Relaxed structures from a DFT study of Y on Rh's site at the coherent twin boundary on (111) in Rh (Fm-3m)

They can include metastable forms and reference structures, such as a clean host or a free molecule. Learned potentials proposed many of the starting structures, and made any amorphous part.

A guest at one site (Rh191Y), relaxed in r2SCAN:
192
Lattice="8.0634 -4.6554 0 0 9.3109 0 0 0 35.1183" pbc="T T T"
Rh 5.376 -3.104 2.176
Rh 1.344 -0.775 2.17
Rh 4.032 -0.775 2.17
Rh 6.718 -0.775 2.176
Rh 0.001 1.551 2.17
Rh 2.688 1.552 2.178
Rh 5.375 1.551 2.17
Rh 1.345 3.879 2.17
Rh 4.031 3.879 2.17
Rh 6.721 3.88 2.176
Rh 0 6.207 2.176
Rh 2.688 6.205 2.176
Rh 8.04 -1.538 4.337
Rh 5.399 3.117 4.337
Rh 2.688 7.732 4.337
Rh 6.725 -3.874 4.373
Rh 5.368 -1.55 4.373
Rh 1.343 0.776 4.368
Rh 4.032 0.776 4.368
Rh 6.714 0.782 4.373
Rh 2.688 3.104 4.368
Rh 1.342 5.424 4.373
Rh 4.034 5.424 4.373
Rh 0.008 7.761 4.373
Rh 2.688 -0.038 6.518
Rh 1.311 2.347 6.518
Rh 4.065 2.347 6.518
Rh 6.714 -2.324 6.559
Rh 0.013 0.007 6.575
Rh 5.363 0.007 6.575
Rh 8.057 0.003 6.559
Rh 6.725 2.332 6.559
Rh 2.688 4.641 6.575
Rh 5.382 4.658 6.559
Rh 1.345 6.976 6.559
Rh 4.031 6.976 6.559
Rh 5.376 -3.104 8.777
Rh 8.001 -3.101 8.777
Rh 4.061 -0.831 8.777
Rh 6.718 -0.775 8.777
Y 2.688 1.552 8.777
Rh 5.438 1.555 8.777
Rh 1.31 3.932 8.777
Rh 4.065 3.932 8.777
Rh 6.721 3.88 8.777
Rh 0 6.207 8.777
Rh 2.688 6.205 8.777
Rh 1.315 8.479 8.777
Rh 6.714 -2.324 10.996
Rh 0.013 0.007 10.98
Rh 2.688 -0.038 11.037
Rh 5.363 0.007 10.98
Rh 8.057 0.003 10.996
Rh 1.311 2.347 11.037
Rh 4.065 2.347 11.037
Rh 6.725 2.332 10.996
Rh 2.688 4.641 10.98
Rh 5.382 4.658 10.996
Rh 1.345 6.976 10.996
Rh 4.031 6.976 10.996
Rh 6.725 -3.874 13.181
Rh 5.368 -1.55 13.181
Rh 8.04 -1.538 13.218
Rh 1.343 0.776 13.186
Rh 4.032 0.776 13.186
Rh 6.714 0.782 13.181
Rh 2.688 3.104 13.186
Rh 5.399 3.117 13.218
Rh 1.342 5.424 13.181
Rh 4.034 5.424 13.181
Rh 2.688 7.732 13.218
Rh 0.008 7.761 13.181
Rh 5.376 -3.104 15.379
Rh 1.344 -0.775 15.385
Rh 4.032 -0.775 15.385
Rh 6.718 -0.775 15.378
Rh 0.001 1.551 15.385
Rh 2.688 1.552 15.376
Rh 5.375 1.551 15.385
Rh 1.345 3.879 15.385
Rh 4.031 3.879 15.385
Rh 6.721 3.88 15.378
Rh 0 6.207 15.379
Rh 2.688 6.205 15.378
Rh 6.718 -2.327 17.574
Rh -0.001 0 17.57
Rh 2.688 0 17.573
Rh 5.376 0 17.57
Rh 8.062 0.001 17.574
Rh 1.344 2.328 17.573
Rh 4.032 2.328 17.573
Rh 6.721 2.329 17.574
Rh 2.688 4.656 17.57
Rh 5.377 4.656 17.574
Rh 1.344 6.982 17.574
Rh 4.032 6.982 17.574
Rh 6.72 -3.879 19.764
Rh 2.688 -1.552 19.765
Rh 5.375 -1.552 19.764
Rh 1.345 0.777 19.766
Rh 4.03 0.777 19.766
Rh 6.719 0.776 19.764
Rh 0 3.104 19.765
Rh 2.688 3.102 19.766
Rh 5.376 3.104 19.765
Rh 1.344 5.431 19.764
Rh 4.032 5.431 19.764
Rh 0 7.759 19.764
Rh 5.376 -3.104 21.958
Rh 1.344 -0.776 21.957
Rh 4.032 -0.776 21.957
Rh 6.719 -0.776 21.956
Rh 0 1.552 21.957
Rh 2.688 1.552 21.958
Rh 5.376 1.552 21.957
Rh 1.344 3.88 21.957
Rh 4.032 3.88 21.957
Rh 6.72 3.88 21.956
Rh 0 6.207 21.958
Rh 2.688 6.206 21.956
Rh 4.032 -2.328 24.14
Rh 6.72 -2.328 24.14
Rh 0 0 24.141
Rh 2.688 0.001 24.14
Rh 5.376 0 24.141
Rh 1.344 2.327 24.14
Rh 4.031 2.327 24.14
Rh 6.72 2.328 24.14
Rh 0 4.655 24.14
Rh 2.688 4.656 24.141
Rh 5.376 4.655 24.14
Rh 1.344 6.983 24.14
Rh 6.719 -3.879 26.336
Rh 2.688 -1.552 26.336
Rh 5.375 -1.552 26.336
Rh 1.344 0.776 26.336
Rh 4.031 0.776 26.336
Rh 6.72 0.776 26.336
Rh 0 3.104 26.336
Rh 2.688 3.103 26.336
Rh 5.376 3.104 26.336
Rh 1.343 5.431 26.336
Rh 4.032 5.431 26.336
Rh 0 7.759 26.336
Rh 4.032 -2.328 28.532
Rh 6.72 -2.328 28.532
Rh 0 0 28.532
Rh 2.688 0.001 28.533
Rh 5.376 0 28.532
Rh 1.344 2.327 28.533
Rh 4.031 2.327 28.533
Rh 6.72 2.328 28.532
Rh 0 4.655 28.532
Rh 2.688 4.656 28.532
Rh 5.376 4.655 28.532
Rh 1.344 6.983 28.532
Rh 5.376 -3.104 30.715
Rh 1.344 -0.776 30.716
Rh 4.032 -0.776 30.716
Rh 6.719 -0.776 30.717
Rh 0 1.552 30.716
Rh 2.688 1.552 30.715
Rh 5.376 1.552 30.716
Rh 1.344 3.88 30.716
Rh 4.032 3.88 30.716
Rh 6.72 3.88 30.717
Rh 0 6.207 30.715
Rh 2.688 6.206 30.717
Rh 6.72 -3.879 32.909
Rh 2.688 -1.552 32.908
Rh 5.375 -1.552 32.909
Rh 1.345 0.777 32.907
Rh 4.03 0.777 32.907
Rh 6.719 0.776 32.909
Rh 0 3.104 32.908
Rh 2.688 3.102 32.907
Rh 5.376 3.104 32.908
Rh 1.344 5.431 32.909
Rh 4.032 5.431 32.909
Rh 0 7.759 32.909
Rh 6.718 -2.327 35.099
Rh -0.001 0 35.103
Rh 2.688 0 35.1
Rh 5.376 0 35.103
Rh 8.062 0.001 35.099
Rh 1.344 2.328 35.1
Rh 4.032 2.328 35.1
Rh 6.721 2.329 35.099
Rh 2.688 4.656 35.103
Rh 5.377 4.656 35.099
Rh 1.344 6.982 35.099
Rh 4.032 6.982 35.099

A guest at one site (Rh191Y), relaxed in r2SCAN:
192
Lattice="8.0634 -4.6554 0 0 9.3109 0 0 0 35.1183" pbc="T T T"
Rh 5.355 -3.092 2.144
Rh 2.708 1.564 2.144
Rh 0 6.184 2.144
Rh 1.344 -0.776 2.17
Rh 4.027 -0.771 2.178
Rh 6.718 -0.783 2.178
Rh 0 1.552 2.17
Rh 5.382 1.553 2.178
Rh 1.346 3.873 2.178
Rh 4.036 3.884 2.178
Rh 6.719 3.879 2.17
Rh 2.681 6.209 2.178
Rh 6.688 -3.861 4.323
Rh 1.376 0.794 4.323
Rh 0 7.722 4.323
Rh 2.675 -1.545 4.39
Rh 5.368 -1.549 4.372
Rh 4.038 0.781 4.372
Rh 6.721 0.768 4.372
Rh 0 3.089 4.39
Rh 2.695 3.106 4.372
Rh 5.388 3.111 4.39
Rh 1.343 5.424 4.372
Rh 4.026 5.436 4.372
Rh 4.032 -2.328 6.576
Rh 6.692 -2.281 6.576
Y 0 0 6.615
Rh 2.742 0.001 6.576
Rh 5.376 0 6.573
Rh 4.032 2.328 6.576
Rh 6.693 2.281 6.576
Rh 1.371 2.374 6.576
Rh 0 4.655 6.576
Rh 2.688 4.655 6.573
Rh 5.322 4.656 6.576
Rh 1.37 6.936 6.576
Rh 5.388 -3.111 8.78
Rh 4.04 -0.774 8.791
Rh 6.714 -0.769 8.791
Rh 2.675 1.544 8.78
Rh 5.373 1.543 8.791
Rh 1.35 3.886 8.791
Rh 4.023 3.881 8.791
Rh 0 6.222 8.78
Rh 2.691 6.199 8.791
Rh 1.4 -0.808 8.851
Rh 0 1.616 8.851
Rh 6.664 3.847 8.851
Rh 4.03 -2.327 10.994
Rh 6.709 -2.325 11.009
Rh 0 0 10.988
Rh 2.695 0.008 11.009
Rh 5.376 0 10.999
Rh 1.355 2.33 11.009
Rh 4.033 2.328 10.994
Rh 6.723 2.317 11.009
Rh 0 4.654 10.994
Rh 2.688 4.655 10.999
Rh 5.368 4.664 11.009
Rh 1.34 6.973 11.009
Rh 6.72 -3.88 13.183
Rh 2.689 -1.553 13.187
Rh 5.373 -1.551 13.185
Rh 1.343 0.776 13.183
Rh 4.034 0.777 13.185
Rh 6.72 0.773 13.185
Rh 0 3.105 13.187
Rh 2.69 3.105 13.185
Rh 5.374 3.103 13.187
Rh 1.344 5.429 13.185
Rh 4.03 5.433 13.185
Rh 0 7.76 13.183
Rh 5.375 -3.103 15.377
Rh 1.344 -0.776 15.376
Rh 4.031 -0.775 15.378
Rh 6.719 -0.777 15.378
Rh 0 1.552 15.376
Rh 2.688 1.552 15.377
Rh 5.376 1.552 15.378
Rh 1.344 3.879 15.378
Rh 4.032 3.88 15.378
Rh 6.72 3.88 15.376
Rh 0 6.207 15.377
Rh 2.687 6.207 15.378
Rh 4.032 -2.328 17.568
Rh 6.72 -2.328 17.569
Rh 0 0 17.568
Rh 2.687 0 17.569
Rh 5.376 0 17.568
Rh 1.344 2.327 17.569
Rh 4.032 2.328 17.568
Rh 6.72 2.328 17.569
Rh 0 4.655 17.568
Rh 2.688 4.655 17.568
Rh 5.376 4.656 17.569
Rh 1.343 6.983 17.569
Rh 6.72 -3.88 19.76
Rh 2.688 -1.552 19.76
Rh 5.376 -1.552 19.76
Rh 1.344 0.776 19.76
Rh 4.032 0.776 19.76
Rh 6.72 0.776 19.76
Rh 0 3.104 19.76
Rh 2.688 3.104 19.76
Rh 5.376 3.104 19.76
Rh 1.344 5.431 19.76
Rh 4.032 5.431 19.76
Rh 0 7.759 19.76
Rh 5.376 -3.104 21.953
Rh 1.344 -0.776 21.953
Rh 4.032 -0.776 21.952
Rh 6.72 -0.776 21.952
Rh 0 1.552 21.953
Rh 2.688 1.552 21.953
Rh 5.375 1.552 21.952
Rh 1.344 3.88 21.952
Rh 4.032 3.879 21.952
Rh 6.72 3.88 21.953
Rh 0 6.207 21.953
Rh 2.688 6.207 21.952
Rh 4.032 -2.328 24.137
Rh 6.72 -2.328 24.136
Rh 0 0 24.136
Rh 2.688 0 24.136
Rh 5.376 0 24.136
Rh 1.344 2.328 24.136
Rh 4.032 2.328 24.137
Rh 6.719 2.328 24.136
Rh 0 4.655 24.137
Rh 2.688 4.655 24.136
Rh 5.376 4.655 24.136
Rh 1.344 6.983 24.136
Rh 6.72 -3.88 26.333
Rh 2.688 -1.552 26.332
Rh 5.376 -1.552 26.332
Rh 1.343 0.776 26.333
Rh 4.032 0.776 26.332
Rh 6.72 0.776 26.332
Rh 0 3.104 26.332
Rh 2.688 3.104 26.332
Rh 5.375 3.103 26.332
Rh 1.344 5.431 26.332
Rh 4.032 5.431 26.332
Rh 0 7.76 26.333
Rh 4.031 -2.327 28.53
Rh 6.719 -2.327 28.528
Rh 0 0 28.528
Rh 2.688 0 28.528
Rh 5.376 0 28.528
Rh 1.344 2.328 28.528
Rh 4.032 2.328 28.53
Rh 6.719 2.327 28.528
Rh 0 4.655 28.53
Rh 2.688 4.655 28.528
Rh 5.375 4.655 28.528
Rh 1.344 6.983 28.528
Rh 5.376 -3.104 30.712
Rh 1.343 -0.775 30.71
Rh 4.031 -0.776 30.713
Rh 6.72 -0.776 30.713
Rh 0 1.55 30.71
Rh 2.688 1.552 30.712
Rh 5.376 1.552 30.713
Rh 1.344 3.879 30.713
Rh 4.032 3.88 30.713
Rh 6.721 3.88 30.71
Rh 0 6.207 30.712
Rh 2.687 6.208 30.713
Rh 6.72 -3.88 32.904
Rh 2.688 -1.552 32.907
Rh 5.374 -1.551 32.904
Rh 1.344 0.776 32.904
Rh 4.033 0.777 32.904
Rh 6.72 0.774 32.904
Rh 0 3.104 32.907
Rh 2.689 3.104 32.904
Rh 5.375 3.103 32.907
Rh 1.344 5.43 32.904
Rh 4.03 5.432 32.904
Rh 0 7.759 32.904
Rh 4.031 -2.327 35.101
Rh 6.72 -2.327 35.093
Rh 0 0 35.099
Rh 2.688 -0.001 35.093
Rh 5.376 0 35.099
Rh 1.343 2.328 35.093
Rh 4.033 2.328 35.101
Rh 6.719 2.328 35.093
Rh 0 4.654 35.101
Rh 2.688 4.655 35.099
Rh 5.376 4.655 35.093
Rh 1.345 6.984 35.093

A guest at one site (Rh191Y), relaxed in r2SCAN:
192
Lattice="8.0634 -4.6554 0 0 9.3109 0 0 0 35.1183" pbc="T T T"
Rh 8.028 -3.083 2.12
Rh 2.723 1.572 2.12
Rh 1.344 8.494 2.12
Rh 5.37 -3.099 2.178
Rh 4.019 -0.769 2.193
Rh 6.713 -0.773 2.178
Rh 5.382 1.556 2.178
Rh 1.344 3.865 2.193
Rh 4.039 3.883 2.178
Rh 6.732 3.887 2.193
Rh 0.001 6.2 2.178
Rh 2.687 6.2 2.178
Rh 5.375 -1.552 4.39
Rh 8.036 -1.504 4.39
Y 1.344 0.776 4.38
Rh 4.087 0.776 4.39
Rh 6.72 0.776 4.389
Rh 5.376 3.104 4.39
Rh 8.036 3.056 4.39
Rh 2.716 3.151 4.39
Rh 1.344 5.431 4.39
Rh 4.032 5.431 4.389
Rh 6.665 5.432 4.39
Rh 2.715 7.711 4.39
Rh 4.039 -2.33 6.591
Rh 6.731 -2.335 6.577
Rh 2.717 -0.017 6.649
Rh 5.381 -0.005 6.591
Rh 4.02 2.321 6.577
Rh 6.713 2.325 6.591
Rh 1.344 2.361 6.649
Rh 8.035 4.639 6.649
Rh 0.001 4.663 6.591
Rh 2.687 4.663 6.591
Rh 5.37 4.651 6.591
Rh 1.344 6.997 6.577
Rh 8.06 -3.101 8.804
Rh 4.051 -0.787 8.831
Rh 6.726 -0.776 8.791
Rh 5.373 1.546 8.791
Rh 2.692 1.554 8.804
Rh 8.06 1.558 8.791
Rh 1.344 3.902 8.831
Rh 4.025 3.88 8.791
Rh 6.7 3.868 8.831
Rh 2.692 6.213 8.791
Rh 5.379 6.201 8.791
Rh 1.344 8.53 8.804
Rh 4.035 -2.33 10.999
Rh 6.719 -2.327 10.996
Rh -0.001 0 10.997
Rh 2.689 0 10.997
Rh 5.379 -0.001 10.999
Rh 1.344 2.329 10.997
Rh 4.032 2.328 10.996
Rh 6.717 2.325 10.999
Rh 0 4.659 10.999
Rh 2.688 4.659 10.999
Rh 5.372 4.654 10.999
Rh 1.344 6.982 10.996
Rh 6.719 -3.879 13.182
Rh 2.688 -1.552 13.182
Rh 5.375 -1.552 13.182
Rh 1.344 0.776 13.179
Rh 4.032 0.776 13.182
Rh 6.72 0.776 13.18
Rh -0.001 3.104 13.182
Rh 2.688 3.104 13.182
Rh 5.376 3.104 13.182
Rh 1.344 5.431 13.182
Rh 4.032 5.431 13.18
Rh 0 7.758 13.182
Rh 5.376 -3.103 15.375
Rh 1.344 -0.776 15.373
Rh 4.032 -0.776 15.374
Rh 6.72 -0.777 15.375
Rh 0 1.552 15.373
Rh 2.688 1.552 15.373
Rh 5.375 1.552 15.375
Rh 1.344 3.88 15.374
Rh 4.032 3.879 15.375
Rh 6.719 3.879 15.374
Rh 0.001 6.208 15.375
Rh 2.687 6.208 15.375
Rh 4.032 -2.328 17.565
Rh 6.72 -2.328 17.566
Rh 0 0 17.565
Rh 2.688 0 17.565
Rh 5.376 0 17.565
Rh 1.344 2.328 17.565
Rh 4.032 2.328 17.566
Rh 6.719 2.328 17.565
Rh 0 4.656 17.565
Rh 2.688 4.656 17.565
Rh 5.376 4.655 17.565
Rh 1.344 6.983 17.566
Rh 6.72 -3.879 19.756
Rh 2.688 -1.552 19.756
Rh 5.376 -1.552 19.757
Rh 1.344 0.776 19.757
Rh 4.032 0.776 19.756
Rh 6.72 0.776 19.756
Rh 0 3.103 19.756
Rh 2.688 3.103 19.756
Rh 5.376 3.104 19.757
Rh 1.344 5.431 19.757
Rh 4.032 5.431 19.756
Rh 0 7.759 19.756
Rh 5.376 -3.104 21.949
Rh 1.344 -0.776 21.949
Rh 4.032 -0.776 21.949
Rh 6.72 -0.776 21.949
Rh 0 1.552 21.949
Rh 2.688 1.552 21.949
Rh 5.376 1.552 21.949
Rh 1.344 3.88 21.949
Rh 4.032 3.879 21.949
Rh 6.719 3.879 21.949
Rh 0 6.207 21.949
Rh 2.688 6.207 21.949
Rh 4.032 -2.328 24.133
Rh 6.719 -2.327 24.132
Rh 0 0 24.132
Rh 2.687 0 24.132
Rh 5.376 0 24.133
Rh 1.344 2.327 24.132
Rh 4.032 2.328 24.132
Rh 6.719 2.328 24.133
Rh 0 4.656 24.133
Rh 2.688 4.656 24.133
Rh 5.375 4.655 24.133
Rh 1.344 6.983 24.132
Rh 6.719 -3.879 26.328
Rh 2.688 -1.552 26.328
Rh 5.375 -1.552 26.33
Rh 1.344 0.776 26.327
Rh 4.032 0.776 26.328
Rh 6.72 0.776 26.328
Rh 0 3.104 26.328
Rh 2.688 3.104 26.328
Rh 5.376 3.104 26.33
Rh 1.344 5.431 26.33
Rh 4.032 5.431 26.328
Rh 0 7.759 26.328
Rh 4.031 -2.327 28.525
Rh 6.719 -2.328 28.524
Rh 0.001 0.001 28.522
Rh 2.687 0.001 28.522
Rh 5.375 0 28.525
Rh 1.344 2.326 28.522
Rh 4.032 2.328 28.524
Rh 6.72 2.328 28.525
Rh 0 4.655 28.525
Rh 2.688 4.655 28.525
Rh 5.376 4.655 28.525
Rh 1.344 6.983 28.524
Rh 5.374 -3.103 30.707
Rh 1.344 -0.776 30.707
Rh 4.032 -0.776 30.71
Rh 6.718 -0.775 30.707
Rh 0 1.552 30.707
Rh 2.688 1.552 30.707
Rh 5.377 1.553 30.707
Rh 1.344 3.88 30.71
Rh 4.033 3.88 30.707
Rh 6.719 3.879 30.71
Rh 0 6.205 30.707
Rh 2.688 6.205 30.707
Rh 6.719 -3.88 32.896
Rh 2.688 -1.552 32.896
Rh 5.374 -1.551 32.904
Rh 1.344 0.776 32.903
Rh 4.032 0.775 32.896
Rh 6.72 0.776 32.904
Rh 0 3.104 32.896
Rh 2.687 3.104 32.896
Rh 5.377 3.105 32.904
Rh 1.344 5.429 32.904
Rh 4.032 5.431 32.904
Rh -0.001 7.759 32.896
Rh 6.698 -2.315 35.064
Rh 2.689 -0.001 35.09
Rh 5.371 0.005 35.102
Rh 8.061 -0.007 35.102
Rh 1.344 2.329 35.09
Rh 4.054 2.34 35.064
Rh 6.726 2.329 35.102
Rh 2.69 4.649 35.102
Rh 5.38 4.661 35.102
Rh 8.062 4.655 35.09
Rh 1.344 6.958 35.064
Rh 4.025 6.985 35.102

A guest at one site (Rh191Y), relaxed in r2SCAN:
192
Lattice="8.0634 -4.6554 0 0 9.3109 0 0 0 35.1183" pbc="T T T"
Rh 0.013 0.007 -0.002
Rh 5.363 0.007 -0.002
Rh 2.688 4.641 -0.002
Rh 5.376 -3.104 2.193
Rh 8.008 -3.104 2.193
Rh 4.06 -0.824 2.193
Rh 6.72 -0.776 2.194
Y 2.688 1.552 2.192
Rh 5.431 1.551 2.193
Rh 1.317 3.928 2.193
Rh 4.059 3.928 2.193
Rh 6.719 3.879 2.194
Rh 0 6.207 2.193
Rh 2.688 6.208 2.194
Rh 1.316 8.487 2.193
Rh 5.382 -1.555 4.405
Rh 2.688 -1.537 4.389
Rh 6.725 0.772 4.405
Rh 0.013 3.096 4.389
Rh 5.363 3.096 4.389
Rh 8.057 3.101 4.405
Rh 1.345 5.438 4.405
Rh 4.031 5.438 4.405
Rh 6.714 5.427 4.405
Rh 1.31 0.756 4.461
Rh 4.066 0.756 4.461
Rh 2.688 3.143 4.461
Rh 4.034 -2.321 6.591
Rh 6.725 -2.333 6.591
Rh 2.688 -0.001 6.603
Rh 5.398 -0.013 6.628
Rh 1.343 2.328 6.603
Rh 4.033 2.328 6.603
Rh 6.714 2.322 6.591
Rh 8.041 4.642 6.628
Rh 0.007 4.654 6.591
Rh 2.688 4.682 6.628
Rh 5.369 4.654 6.591
Rh 1.342 6.99 6.591
Rh 5.376 -3.104 8.793
Rh 8.062 -3.104 8.801
Rh 4.032 -0.777 8.801
Rh 6.72 -0.776 8.793
Rh 2.688 1.552 8.794
Rh 5.377 1.552 8.801
Rh 1.344 3.88 8.801
Rh 4.032 3.88 8.801
Rh 6.719 3.879 8.793
Rh 0 6.207 8.793
Rh 2.688 6.207 8.793
Rh 1.343 8.534 8.801
Rh 6.719 -2.326 10.992
Rh 0 0 10.996
Rh 2.688 0.001 10.994
Rh 5.376 0 10.996
Rh 8.062 0 10.992
Rh 1.344 2.327 10.994
Rh 4.031 2.327 10.994
Rh 6.72 2.329 10.992
Rh 2.688 4.656 10.996
Rh 5.377 4.655 10.992
Rh 1.345 6.982 10.992
Rh 4.031 6.982 10.992
Rh 6.719 -3.88 13.178
Rh 2.688 -1.552 13.176
Rh 5.376 -1.552 13.178
Rh 1.344 0.776 13.177
Rh 4.032 0.776 13.177
Rh 6.72 0.776 13.178
Rh 0 3.104 13.176
Rh 2.688 3.104 13.177
Rh 5.376 3.104 13.176
Rh 1.344 5.432 13.178
Rh 4.032 5.432 13.178
Rh -0.001 7.759 13.178
Rh 5.376 -3.104 15.37
Rh 1.344 -0.776 15.37
Rh 4.032 -0.776 15.37
Rh 6.719 -0.776 15.369
Rh 0 1.552 15.37
Rh 2.688 1.552 15.369
Rh 5.376 1.552 15.37
Rh 1.344 3.879 15.37
Rh 4.032 3.879 15.37
Rh 6.72 3.88 15.369
Rh 0 6.207 15.37
Rh 2.688 6.207 15.369
Rh 4.031 -2.328 17.561
Rh 6.72 -2.327 17.561
Rh 0 0 17.561
Rh 2.688 0 17.561
Rh 5.376 0 17.561
Rh 1.344 2.328 17.561
Rh 4.032 2.328 17.561
Rh 6.719 2.328 17.561
Rh 0 4.655 17.561
Rh 2.688 4.656 17.561
Rh 5.376 4.655 17.561
Rh 1.344 6.983 17.561
Rh 6.72 -3.88 19.752
Rh 2.688 -1.552 19.753
Rh 5.376 -1.552 19.752
Rh 1.344 0.776 19.752
Rh 4.032 0.776 19.752
Rh 6.72 0.776 19.752
Rh 0 3.104 19.753
Rh 2.688 3.104 19.752
Rh 5.376 3.104 19.753
Rh 1.344 5.431 19.752
Rh 4.031 5.431 19.752
Rh 0 7.759 19.752
Rh 5.376 -3.104 21.945
Rh 1.344 -0.776 21.945
Rh 4.032 -0.776 21.945
Rh 6.719 -0.776 21.945
Rh 0 1.552 21.945
Rh 2.688 1.552 21.944
Rh 5.376 1.552 21.945
Rh 1.344 3.879 21.945
Rh 4.032 3.879 21.945
Rh 6.72 3.88 21.945
Rh 0 6.207 21.945
Rh 2.688 6.207 21.945
Rh 4.032 -2.328 24.129
Rh 6.719 -2.328 24.129
Rh 0 0 24.129
Rh 2.688 0 24.127
Rh 5.376 0 24.129
Rh 1.344 2.328 24.127
Rh 4.032 2.328 24.127
Rh 6.72 2.328 24.129
Rh 0 4.655 24.129
Rh 2.688 4.656 24.129
Rh 5.376 4.655 24.129
Rh 1.344 6.983 24.129
Rh 6.72 -3.879 26.325
Rh 2.688 -1.552 26.325
Rh 5.375 -1.552 26.325
Rh 1.345 0.776 26.322
Rh 4.031 0.776 26.322
Rh 6.719 0.776 26.325
Rh 0 3.103 26.325
Rh 2.688 3.103 26.322
Rh 5.375 3.103 26.325
Rh 1.344 5.431 26.325
Rh 4.032 5.431 26.325
Rh 0 7.759 26.325
Rh 6.718 -2.327 28.52
Rh 2.688 0 28.52
Rh 5.377 -0.001 28.523
Rh 8.062 0.001 28.52
Rh 1.344 2.328 28.52
Rh 4.032 2.328 28.52
Rh 6.721 2.329 28.52
Rh 2.688 4.657 28.523
Rh 5.377 4.656 28.52
Rh 8.062 4.655 28.523
Rh 1.344 6.981 28.52
Rh 4.032 6.981 28.52
Rh 5.376 -3.104 30.707
Rh 1.343 -0.776 30.7
Rh 4.032 -0.776 30.7
Rh 6.718 -0.775 30.709
Rh 0 1.551 30.7
Rh 2.688 1.552 30.706
Rh 5.376 1.551 30.7
Rh 1.344 3.88 30.7
Rh 4.031 3.88 30.7
Rh 6.721 3.88 30.709
Rh 0 6.207 30.707
Rh 2.688 6.206 30.709
Rh 6.724 -3.874 32.906
Rh 5.369 -1.55 32.906
Rh 8.042 -1.54 32.869
Rh 1.343 0.775 32.896
Rh 4.033 0.775 32.896
Rh 6.715 0.781 32.906
Rh 2.688 3.105 32.896
Rh 5.397 3.116 32.869
Rh 1.342 5.425 32.906
Rh 4.034 5.425 32.906
Rh 2.688 7.735 32.869
Rh 0.007 7.761 32.906
Rh 2.688 -0.04 35.044
Rh 1.309 2.348 35.044
Rh 4.066 2.348 35.044
Rh 6.714 -2.323 35.101
Rh 8.057 0.003 35.101
Rh 6.726 2.332 35.101
Rh 5.382 4.658 35.101
Rh 1.345 6.976 35.101
Rh 4.031 6.976 35.101
